Relaxed crystal structures

Ta4Fe2N (Fd-3m), relaxed in r2SCAN:
{"group": "Fd-3m", "origin": 2, "cell": {"a": 11.626}, "sites": [["Ta", "16c", 0, 0, 0], ["Ta", "48f", 0.439, 0.125, 0.125], ["Fe", "32e", 0.2071, 0.2071, 0.2071], ["N", "16d", 0.5, 0.5, 0.5]]}

BaFe2S4 (I4/m), relaxed in r2SCAN:
{"group": "I4/m", "cell": {"a": 7.752, "c": 5.351}, "sites": [["Ba", "2a", 0, 0, 0], ["Fe", "4d", 0, 0.5, 0.25], ["S", "8h", 0.1945, 0.3802, 0]]}

MoFe2B4 (Immm), relaxed in r2SCAN:
{"group": "Immm", "cell": {"a": 2.968, "b": 3.103, "c": 12.72}, "sites": [["Mo", "2a", 0, 0, 0], ["Fe", "4j", 0.5, 0, 0.1842], ["B", "4i", 0, 0, 0.4273], ["B", "4j", 0.5, 0, 0.3504]]}
